Relaxed structures from a DFT study of N on Ge's site next to a vacancy of Ge in Ge (Fd-3m)

They can include metastable forms and reference structures, such as a clean host or a free molecule. Learned potentials proposed many of the starting structures, and made any amorphous part.

A periodic cell (Ge214N, charge -1), relaxed in HSE06:
215
Lattice="-16.9712 0.0001 0 -0.0001 16.9732 0 0 0 -16.9735" pbc="T T T"
Ge -16.358 11.95 -16.381
Ge -16.268 0.699 -16.268
Ge -10.602 0.711 -16.264
Ge -4.951 0.704 -16.258
Ge -2.121 3.542 -16.267
Ge -13.451 3.55 -16.278
Ge -7.757 3.559 -16.255
Ge -16.309 6.379 -16.328
Ge -10.605 6.376 -16.265
Ge -4.865 6.399 -16.259
Ge -13.469 9.188 -16.282
Ge -7.769 9.193 -16.255
Ge -10.612 12.012 -16.262
Ge -13.452 14.837 -16.275
Ge -7.765 14.837 -16.251
Ge -2.125 14.853 -16.263
Ge -4.789 11.89 -15.93
Ge -1.049 7.804 -15.25
Ge -12.032 2.133 -14.854
Ge -0.716 2.117 -14.858
Ge -14.887 4.977 -14.875
Ge -12.035 7.793 -14.866
Ge -6.24 7.891 -14.869
Ge -14.927 10.612 -14.911
Ge -0.815 13.309 -14.903
Ge -12.049 13.418 -14.857
Ge -14.896 16.218 -14.853
Ge -6.378 2.109 -14.844
Ge -3.565 4.914 -14.822
Ge -9.152 5.004 -14.848
Ge -9.186 10.615 -14.842
Ge -6.352 13.437 -14.808
Ge -9.202 16.252 -14.841
Ge -3.546 16.26 -14.842
N -3.838 10.913 -14.549
Ge -16.484 9.164 -13.675
Ge -4.8 9.529 -13.587
Ge -2.458 11.889 -13.598
Ge -13.468 0.696 -13.451
Ge -16.282 3.55 -13.453
Ge -13.47 6.386 -13.462
Ge -2.129 6.397 -13.52
Ge -13.485 11.993 -13.463
Ge -16.352 14.766 -13.465
Ge -7.807 0.713 -13.428
Ge -2.129 0.704 -13.436
Ge -4.969 3.504 -13.419
Ge -10.604 3.574 -13.447
Ge -7.699 6.446 -13.448
Ge -10.614 9.198 -13.444
Ge -7.803 12.052 -13.412
Ge -10.64 14.845 -13.438
Ge -4.985 14.889 -13.403
Ge -14.978 7.808 -12.15
Ge -0.858 10.577 -12.173
Ge -0.729 4.98 -12.059
Ge -3.519 7.891 -12.147
Ge -14.865 2.129 -12.036
Ge -9.209 2.146 -12.02
Ge -3.543 2.109 -12.009
Ge -12.042 4.975 -12.036
Ge -6.359 4.968 -12.029
Ge -9.181 7.795 -12.033
Ge -12.048 10.606 -12.041
Ge -6.355 10.65 -12.032
Ge -14.884 13.419 -12.045
Ge -9.228 13.45 -12.006
Ge -3.58 13.437 -12.035
Ge -0.72 16.246 -12.036
Ge -12.045 16.269 -12.027
Ge -6.393 16.296 -11.994
Ge -4.94 6.446 -10.688
Ge -13.509 9.189 -10.68
Ge -16.357 11.991 -10.711
Ge -16.278 0.703 -10.626
Ge -10.62 0.712 -10.612
Ge -4.96 0.713 -10.58
Ge -13.443 3.543 -10.623
Ge -7.781 3.558 -10.606
Ge -2.133 3.559 -10.629
Ge -16.284 6.382 -10.643
Ge -10.608 6.379 -10.623
Ge -7.763 9.208 -10.625
Ge -2.133 9.192 -10.618
Ge -10.634 12.018 -10.605
Ge -4.976 12.052 -10.584
Ge -13.463 14.842 -10.622
Ge -2.138 14.837 -10.622
Ge -7.796 14.855 -10.591
Ge -14.907 10.607 -9.251
Ge -12.029 2.129 -9.198
Ge -6.367 2.146 -9.178
Ge -0.718 2.131 -9.214
Ge -14.857 4.968 -9.219
Ge -9.197 4.968 -9.19
Ge -3.54 5.003 -9.235
Ge -12.046 7.796 -9.231
Ge -6.355 7.795 -9.206
Ge -0.713 7.785 -9.202
Ge -9.185 10.618 -9.202
Ge -3.545 10.615 -9.201
Ge -12.042 13.438 -9.194
Ge -0.727 13.413 -9.22
Ge -6.382 13.45 -9.159
Ge -14.864 16.265 -9.204
Ge -9.204 16.276 -9.183
Ge -3.546 16.252 -9.185
Ge -13.44 0.704 -7.788
Ge -7.775 0.712 -7.767
Ge -2.124 0.712 -7.784
Ge -16.267 3.543 -7.8
Ge -10.605 3.539 -7.782
Ge -4.941 3.574 -7.783
Ge -13.433 6.372 -7.798
Ge -7.764 6.379 -7.778
Ge -2.123 6.376 -7.782
Ge -16.272 9.197 -7.784
Ge -10.598 9.197 -7.788
Ge -4.944 9.198 -7.773
Ge -13.464 12.01 -7.804
Ge -7.782 12.019 -7.753
Ge -2.126 12.012 -7.775
Ge -16.274 14.831 -7.802
Ge -10.614 14.848 -7.773
Ge -4.95 14.845 -7.747
Ge -14.849 2.127 -6.381
Ge -9.188 2.129 -6.357
Ge -3.533 2.133 -6.354
Ge -12.013 4.96 -6.374
Ge -0.704 4.954 -6.373
Ge -14.841 7.784 -6.376
Ge -3.522 7.793 -6.351
Ge -12.016 10.61 -6.371
Ge -0.709 10.604 -6.353
Ge -14.86 13.427 -6.371
Ge -0.714 16.25 -6.379
Ge -12.024 16.267 -6.363
Ge -6.351 4.975 -6.345
Ge -9.156 7.796 -6.34
Ge -6.347 10.606 -6.339
Ge -9.193 13.438 -6.345
Ge -3.531 13.418 -6.338
Ge -6.36 16.269 -6.341
Ge -16.258 0.691 -4.977
Ge -13.424 3.535 -4.963
Ge -16.254 6.366 -4.959
Ge -10.589 6.372 -4.953
Ge -13.434 9.201 -4.953
Ge -13.431 14.839 -4.956
Ge -10.599 0.704 -4.946
Ge -4.937 0.696 -4.918
Ge -7.764 3.543 -4.943
Ge -2.11 3.551 -4.935
Ge -4.925 6.386 -4.916
Ge -7.708 9.189 -4.877
Ge -2.106 9.188 -4.917
Ge -16.266 12.024 -4.939
Ge -10.583 12.01 -4.922
Ge -4.925 11.993 -4.902
Ge -7.765 14.842 -4.923
Ge -2.114 14.838 -4.935
Ge -0.703 2.093 -3.556
Ge -12.006 2.127 -3.537
Ge -6.351 2.13 -3.521
Ge -14.838 4.942 -3.549
Ge -9.167 4.968 -3.529
Ge -3.513 4.978 -3.498
Ge -12.011 7.784 -3.545
Ge -0.658 7.784 -3.519
Ge -14.859 10.598 -3.528
Ge -9.136 10.607 -3.479
Ge -3.477 10.613 -3.46
Ge -12.016 13.427 -3.526
Ge -6.342 13.419 -3.503
Ge -0.711 13.426 -3.507
Ge -3.535 16.218 -3.49
Ge -14.84 16.266 -3.546
Ge -9.184 16.265 -3.522
Ge -6.237 7.808 -3.408
Ge -16.232 3.481 -2.154
Ge -13.409 0.691 -2.128
Ge -7.761 0.704 -2.108
Ge -2.12 0.699 -2.118
Ge -10.587 3.543 -2.119
Ge -4.934 3.55 -2.104
Ge -13.428 6.366 -2.132
Ge -7.744 6.382 -2.102
Ge -2.059 6.38 -2.076
Ge -10.603 9.197 -2.114
Ge -16.312 9.265 -2.074
Ge -13.448 12.024 -2.12
Ge -10.585 14.831 -2.112
Ge -16.255 14.856 -2.131
Ge -7.676 11.991 -2.029
Ge -2.007 11.952 -2.031
Ge -4.923 14.766 -2.034
Ge -4.712 9.165 -1.902
Ge -0.663 4.883 -0.751
Ge -14.868 7.785 -0.756
Ge -14.83 2.093 -0.712
Ge -9.173 2.132 -0.697
Ge -3.53 2.117 -0.699
Ge -12.014 4.954 -0.711
Ge -6.327 4.982 -0.685
Ge -9.185 7.786 -0.702
Ge -12.034 10.604 -0.705
Ge -14.881 13.424 -0.704
Ge -9.167 13.413 -0.688
Ge -12.008 16.249 -0.701
Ge -6.351 16.246 -0.694
Ge -0.705 16.259 -0.709
Ge -6.215 10.577 -0.557
Ge -3.485 13.31 -0.601
Ge -0.933 10.325 -0.486
Ge -3.135 7.807 -0.365

A periodic cell (Ge214N, net moment 1 μB), relaxed in HSE06:
215
Lattice="-16.9712 0.0001 0 -0.0001 16.9732 0 0 0 -16.9735" pbc="T T T"
Ge -16.268 0.697 -16.265
Ge -10.603 0.708 -16.261
Ge -4.952 0.703 -16.257
Ge -13.448 3.543 -16.278
Ge -2.119 3.539 -16.269
Ge -7.75 3.564 -16.255
Ge -16.302 6.367 -16.321
Ge -10.603 6.37 -16.265
Ge -4.855 6.421 -16.259
Ge -13.456 9.184 -16.278
Ge -7.774 9.191 -16.255
Ge -16.332 11.964 -16.301
Ge -10.61 12.012 -16.259
Ge -13.456 14.831 -16.265
Ge -2.127 14.854 -16.261
Ge -7.768 14.836 -16.248
Ge -4.804 11.884 -15.919
Ge -0.983 7.836 -15.227
Ge -12.031 2.128 -14.851
Ge -0.717 2.114 -14.857
Ge -14.88 4.966 -14.867
Ge -12.029 7.786 -14.861
Ge -6.241 7.899 -14.866
Ge -14.896 10.595 -14.879
Ge -0.837 13.318 -14.876
Ge -12.042 13.419 -14.853
Ge -6.373 2.114 -14.845
Ge -3.553 4.926 -14.835
Ge -9.15 5 -14.847
Ge -9.187 10.613 -14.839
Ge -6.361 13.437 -14.799
Ge -14.9 16.216 -14.85
Ge -9.2 16.254 -14.839
Ge -3.549 16.258 -14.839
N -3.836 10.907 -14.552
Ge -16.453 9.168 -13.633
Ge -4.805 9.531 -13.582
Ge -2.469 11.884 -13.583
Ge -16.282 3.544 -13.452
Ge -13.465 6.38 -13.459
Ge -2.129 6.421 -13.533
Ge -16.351 14.767 -13.455
Ge -13.469 0.692 -13.448
Ge -7.803 0.717 -13.428
Ge -2.131 0.703 -13.436
Ge -4.963 3.518 -13.424
Ge -10.602 3.569 -13.447
Ge -7.698 6.444 -13.449
Ge -10.612 9.195 -13.441
Ge -13.469 12.001 -13.448
Ge -7.81 12.051 -13.406
Ge -10.637 14.849 -13.434
Ge -4.987 14.887 -13.4
Ge -0.858 10.58 -12.161
Ge -0.725 4.989 -12.071
Ge -14.959 7.796 -12.129
Ge -3.521 7.899 -12.146
Ge -14.866 2.125 -12.033
Ge -9.208 2.143 -12.019
Ge -3.542 2.114 -12.015
Ge -12.038 4.969 -12.034
Ge -6.358 4.969 -12.029
Ge -9.179 7.793 -12.033
Ge -12.041 10.603 -12.033
Ge -6.36 10.652 -12.027
Ge -14.883 13.418 -12.038
Ge -3.588 13.437 -12.026
Ge -9.23 13.451 -12.001
Ge -0.725 16.245 -12.033
Ge -12.047 16.268 -12.023
Ge -6.394 16.297 -11.994
Ge -4.938 6.444 -10.689
Ge -13.5 9.189 -10.669
Ge -16.356 11.992 -10.704
Ge -16.279 0.699 -10.625
Ge -10.619 0.711 -10.61
Ge -4.96 0.717 -10.584
Ge -13.442 3.538 -10.622
Ge -7.78 3.556 -10.607
Ge -2.133 3.564 -10.637
Ge -16.283 6.376 -10.638
Ge -10.605 6.375 -10.624
Ge -7.765 9.206 -10.623
Ge -2.133 9.191 -10.613
Ge -10.634 12.018 -10.6
Ge -4.982 12.051 -10.578
Ge -13.463 14.841 -10.618
Ge -2.14 14.836 -10.62
Ge -7.797 14.857 -10.59
Ge -12.029 2.125 -9.197
Ge -6.368 2.143 -9.179
Ge -0.719 2.129 -9.218
Ge -14.856 4.958 -9.217
Ge -9.196 4.964 -9.191
Ge -3.541 5 -9.237
Ge -12.042 7.79 -9.229
Ge -6.355 7.793 -9.208
Ge -0.714 7.78 -9.202
Ge -14.907 10.604 -9.248
Ge -9.188 10.615 -9.199
Ge -3.549 10.613 -9.2
Ge -12.044 13.436 -9.19
Ge -0.728 13.414 -9.218
Ge -6.386 13.451 -9.157
Ge -14.865 16.262 -9.199
Ge -9.206 16.274 -9.181
Ge -3.549 16.254 -9.187
Ge -13.44 0.7 -7.787
Ge -7.777 0.711 -7.767
Ge -2.127 0.708 -7.784
Ge -16.267 3.533 -7.801
Ge -10.604 3.536 -7.783
Ge -4.941 3.569 -7.785
Ge -13.431 6.365 -7.8
Ge -7.763 6.375 -7.782
Ge -2.123 6.37 -7.784
Ge -16.272 9.19 -7.787
Ge -10.6 9.192 -7.787
Ge -4.947 9.195 -7.775
Ge -13.466 12.006 -7.8
Ge -7.788 12.018 -7.753
Ge -2.129 12.012 -7.777
Ge -16.277 14.828 -7.798
Ge -10.616 14.845 -7.771
Ge -4.954 14.849 -7.75
Ge -14.851 2.119 -6.378
Ge -9.19 2.125 -6.358
Ge -3.536 2.128 -6.355
Ge -0.706 4.942 -6.38
Ge -12.013 4.953 -6.374
Ge -14.841 7.777 -6.381
Ge -3.527 7.785 -6.358
Ge -12.017 10.608 -6.37
Ge -0.713 10.599 -6.362
Ge -14.861 13.425 -6.368
Ge -0.715 16.244 -6.374
Ge -12.025 16.263 -6.361
Ge -6.353 4.968 -6.349
Ge -9.158 7.79 -6.345
Ge -6.355 10.603 -6.346
Ge -9.197 13.436 -6.342
Ge -3.535 13.419 -6.345
Ge -6.364 16.268 -6.34
Ge -16.261 0.685 -4.972
Ge -13.423 3.527 -4.963
Ge -16.248 6.348 -4.973
Ge -10.587 6.365 -4.956
Ge -13.43 9.186 -4.957
Ge -13.434 14.834 -4.953
Ge -10.6 0.7 -4.946
Ge -4.939 0.692 -4.918
Ge -7.765 3.538 -4.945
Ge -2.11 3.543 -4.938
Ge -4.929 6.38 -4.922
Ge -7.718 9.189 -4.886
Ge -2.11 9.184 -4.931
Ge -16.273 12.013 -4.942
Ge -10.587 12.006 -4.92
Ge -4.94 12.001 -4.918
Ge -7.77 14.841 -4.923
Ge -2.123 14.831 -4.931
Ge -0.705 2.091 -3.554
Ge -12.009 2.119 -3.536
Ge -6.354 2.125 -3.521
Ge -14.837 4.934 -3.549
Ge -9.17 4.958 -3.53
Ge -3.52 4.966 -3.507
Ge -12.005 7.777 -3.545
Ge -0.677 7.752 -3.548
Ge -14.847 10.602 -3.539
Ge -9.139 10.604 -3.479
Ge -3.509 10.595 -3.491
Ge -12.019 13.425 -3.525
Ge -6.349 13.418 -3.503
Ge -0.707 13.415 -3.506
Ge -3.538 16.216 -3.487
Ge -14.844 16.256 -3.542
Ge -9.188 16.262 -3.521
Ge -6.258 7.796 -3.427
Ge -16.234 3.48 -2.152
Ge -13.415 0.685 -2.125
Ge -7.763 0.699 -2.107
Ge -2.123 0.697 -2.118
Ge -10.586 3.533 -2.12
Ge -4.935 3.544 -2.104
Ge -13.413 6.348 -2.138
Ge -7.75 6.376 -2.103
Ge -2.067 6.367 -2.084
Ge -16.261 9.175 -2.125
Ge -10.6 9.19 -2.114
Ge -13.444 12.012 -2.113
Ge -2.087 11.965 -2.055
Ge -16.265 14.848 -2.121
Ge -10.589 14.828 -2.109
Ge -7.684 11.992 -2.03
Ge -4.932 14.767 -2.035
Ge -4.754 9.168 -1.933
Ge -14.832 2.091 -0.71
Ge -9.169 2.129 -0.696
Ge -3.531 2.114 -0.698
Ge -12.007 4.943 -0.709
Ge -0.665 4.884 -0.749
Ge -6.316 4.989 -0.69
Ge -14.838 7.752 -0.738
Ge -9.185 7.781 -0.701
Ge -12.025 10.599 -0.702
Ge -14.881 13.414 -0.707
Ge -9.17 13.414 -0.687
Ge -12.012 16.244 -0.699
Ge -6.355 16.245 -0.69
Ge -0.709 16.26 -0.706
Ge -0.779 10.428 -0.637
Ge -6.226 10.58 -0.557
Ge -3.512 13.318 -0.577
Ge -3.16 7.837 -0.432

A periodic cell (Ge214N, charge -2, net moment 1 μB), relaxed in HSE06:
215
Lattice="-16.9712 0.0001 0 -0.0001 16.9732 0 0 0 -16.9735" pbc="T T T"
Ge -16.358 11.923 -16.372
Ge -16.271 0.7 -16.266
Ge -10.602 0.702 -16.264
Ge -4.948 0.704 -16.261
Ge -13.448 3.544 -16.269
Ge -7.761 3.553 -16.263
Ge -2.12 3.555 -16.268
Ge -16.321 6.404 -16.276
Ge -10.606 6.371 -16.265
Ge -4.851 6.423 -16.313
Ge -13.471 9.187 -16.275
Ge -7.768 9.19 -16.261
Ge -10.611 12.011 -16.263
Ge -13.455 14.832 -16.273
Ge -7.761 14.83 -16.253
Ge -2.123 14.843 -16.265
Ge -4.786 11.869 -15.943
Ge -1.001 7.919 -15.208
Ge -12.027 2.124 -14.854
Ge -0.716 2.124 -14.858
Ge -14.883 4.976 -14.877
Ge -12.036 7.788 -14.862
Ge -6.232 7.879 -14.888
Ge -14.917 10.606 -14.884
Ge -0.809 13.3 -14.904
Ge -12.041 13.422 -14.854
Ge -14.897 16.216 -14.853
Ge -6.367 2.119 -14.848
Ge -9.15 4.998 -14.85
Ge -3.547 4.961 -14.841
Ge -9.185 10.61 -14.846
Ge -6.346 13.422 -14.817
Ge -9.192 16.251 -14.843
Ge -3.542 16.255 -14.846
N -3.837 10.907 -14.551
Ge -16.415 9.131 -13.61
Ge -4.791 9.512 -13.597
Ge -2.445 11.869 -13.602
Ge -13.464 6.378 -13.453
Ge -7.693 6.446 -13.456
Ge -2.074 6.423 -13.537
Ge -13.472 11.995 -13.46
Ge -16.352 14.76 -13.464
Ge -13.467 0.691 -13.449
Ge -7.793 0.715 -13.433
Ge -2.127 0.704 -13.44
Ge -4.947 3.532 -13.44
Ge -16.278 3.552 -13.448
Ge -10.599 3.567 -13.447
Ge -10.612 9.195 -13.444
Ge -7.799 12.044 -13.414
Ge -10.63 14.846 -13.438
Ge -4.978 14.875 -13.41
Ge -3.499 7.879 -12.155
Ge -0.831 10.564 -12.167
Ge -0.733 4.981 -12.056
Ge -14.933 7.807 -12.102
Ge -14.865 2.126 -12.036
Ge -9.202 2.139 -12.023
Ge -3.54 2.119 -12.02
Ge -12.035 4.967 -12.036
Ge -6.352 4.968 -12.035
Ge -9.178 7.789 -12.036
Ge -12.041 10.605 -12.035
Ge -6.347 10.637 -12.04
Ge -14.879 13.416 -12.043
Ge -9.221 13.446 -12.008
Ge -3.57 13.422 -12.041
Ge -0.719 16.243 -12.038
Ge -12.042 16.265 -12.026
Ge -6.385 16.289 -12.003
Ge -4.932 6.446 -10.694
Ge -13.482 9.185 -10.652
Ge -16.354 11.992 -10.704
Ge -16.276 0.699 -10.625
Ge -10.617 0.71 -10.612
Ge -4.954 0.715 -10.594
Ge -13.441 3.538 -10.62
Ge -7.775 3.556 -10.613
Ge -2.125 3.553 -10.627
Ge -16.275 6.372 -10.635
Ge -10.604 6.374 -10.623
Ge -7.76 9.203 -10.627
Ge -2.127 9.19 -10.619
Ge -10.628 12.017 -10.606
Ge -4.973 12.044 -10.589
Ge -13.461 14.839 -10.62
Ge -2.135 14.83 -10.626
Ge -7.791 14.854 -10.596
Ge -12.028 2.125 -9.197
Ge -6.365 2.139 -9.185
Ge -0.718 2.123 -9.209
Ge -14.857 4.96 -9.212
Ge -9.193 4.962 -9.194
Ge -3.538 4.998 -9.237
Ge -12.034 7.79 -9.218
Ge -6.351 7.789 -9.209
Ge -0.71 7.78 -9.201
Ge -14.902 10.605 -9.245
Ge -9.184 10.613 -9.203
Ge -3.542 10.61 -9.202
Ge -12.04 13.433 -9.193
Ge -6.379 13.446 -9.166
Ge -0.722 13.414 -9.216
Ge -14.863 16.261 -9.2
Ge -9.202 16.271 -9.185
Ge -3.545 16.251 -9.195
Ge -13.44 0.701 -7.785
Ge -7.775 0.71 -7.77
Ge -2.124 0.702 -7.785
Ge -16.267 3.536 -7.794
Ge -10.605 3.537 -7.782
Ge -4.941 3.567 -7.788
Ge -13.433 6.367 -7.793
Ge -7.764 6.374 -7.783
Ge -2.123 6.371 -7.781
Ge -16.273 9.193 -7.782
Ge -10.599 9.193 -7.787
Ge -4.944 9.195 -7.775
Ge -13.465 12.009 -7.799
Ge -7.782 12.017 -7.759
Ge -2.126 12.011 -7.776
Ge -16.274 14.831 -7.793
Ge -10.614 14.845 -7.773
Ge -4.95 14.846 -7.757
Ge -14.852 2.121 -6.373
Ge -9.19 2.125 -6.359
Ge -3.534 2.124 -6.36
Ge -0.706 4.948 -6.37
Ge -12.017 4.954 -6.37
Ge -6.352 4.967 -6.351
Ge -14.845 7.779 -6.372
Ge -9.169 7.79 -6.353
Ge -3.526 7.787 -6.351
Ge -12.02 10.605 -6.367
Ge -0.713 10.599 -6.351
Ge -14.863 13.423 -6.364
Ge -0.716 16.248 -6.371
Ge -12.026 16.262 -6.361
Ge -6.353 10.605 -6.346
Ge -9.194 13.433 -6.346
Ge -3.534 13.422 -6.346
Ge -6.361 16.265 -6.345
Ge -16.263 0.692 -4.964
Ge -13.43 3.533 -4.956
Ge -16.262 6.365 -4.954
Ge -10.594 6.367 -4.953
Ge -13.436 14.837 -4.951
Ge -10.602 0.701 -4.946
Ge -4.939 0.691 -4.92
Ge -7.767 3.538 -4.945
Ge -2.119 3.544 -4.939
Ge -4.935 6.378 -4.922
Ge -13.44 9.197 -4.946
Ge -7.735 9.185 -4.905
Ge -2.113 9.186 -4.916
Ge -16.27 12.016 -4.932
Ge -10.588 12.009 -4.922
Ge -4.927 11.995 -4.915
Ge -7.767 14.839 -4.926
Ge -2.115 14.832 -4.932
Ge -12.014 2.121 -3.534
Ge -6.351 2.126 -3.521
Ge -0.706 2.103 -3.546
Ge -14.844 4.944 -3.542
Ge -9.175 4.959 -3.53
Ge -3.511 4.976 -3.503
Ge -12.015 7.779 -3.541
Ge -6.285 7.807 -3.454
Ge -0.678 7.772 -3.512
Ge -14.872 10.585 -3.515
Ge -9.142 10.605 -3.484
Ge -3.504 10.606 -3.47
Ge -12.023 13.423 -3.524
Ge -6.344 13.416 -3.508
Ge -0.724 13.41 -3.5
Ge -3.535 16.216 -3.489
Ge -14.849 16.258 -3.537
Ge -9.187 16.261 -3.523
Ge -13.422 0.692 -2.123
Ge -7.763 0.698 -2.11
Ge -2.122 0.699 -2.116
Ge -16.252 3.508 -2.134
Ge -10.593 3.535 -2.119
Ge -4.939 3.552 -2.108
Ge -13.433 6.365 -2.124
Ge -7.752 6.372 -2.111
Ge -2.112 6.404 -2.065
Ge -16.325 9.246 -2.061
Ge -10.605 9.193 -2.114
Ge -13.454 12.016 -2.116
Ge -16.262 14.841 -2.124
Ge -10.593 14.831 -2.112
Ge -4.777 9.131 -1.971
Ge -2.016 11.923 -2.029
Ge -7.683 11.992 -2.032
Ge -4.924 14.76 -2.035
Ge -14.84 2.104 -0.709
Ge -9.178 2.123 -0.697
Ge -3.53 2.124 -0.699
Ge -12.016 4.948 -0.708
Ge -0.681 4.932 -0.734
Ge -6.332 4.981 -0.682
Ge -14.875 7.772 -0.737
Ge -9.186 7.78 -0.705
Ge -12.036 10.599 -0.702
Ge -14.886 13.41 -0.691
Ge -9.171 13.414 -0.692
Ge -12.016 16.248 -0.699
Ge -6.35 16.244 -0.695
Ge -0.707 16.256 -0.708
Ge -6.221 10.564 -0.584
Ge -3.483 13.3 -0.606
Ge -0.952 10.296 -0.463
Ge -3.18 7.92 -0.414
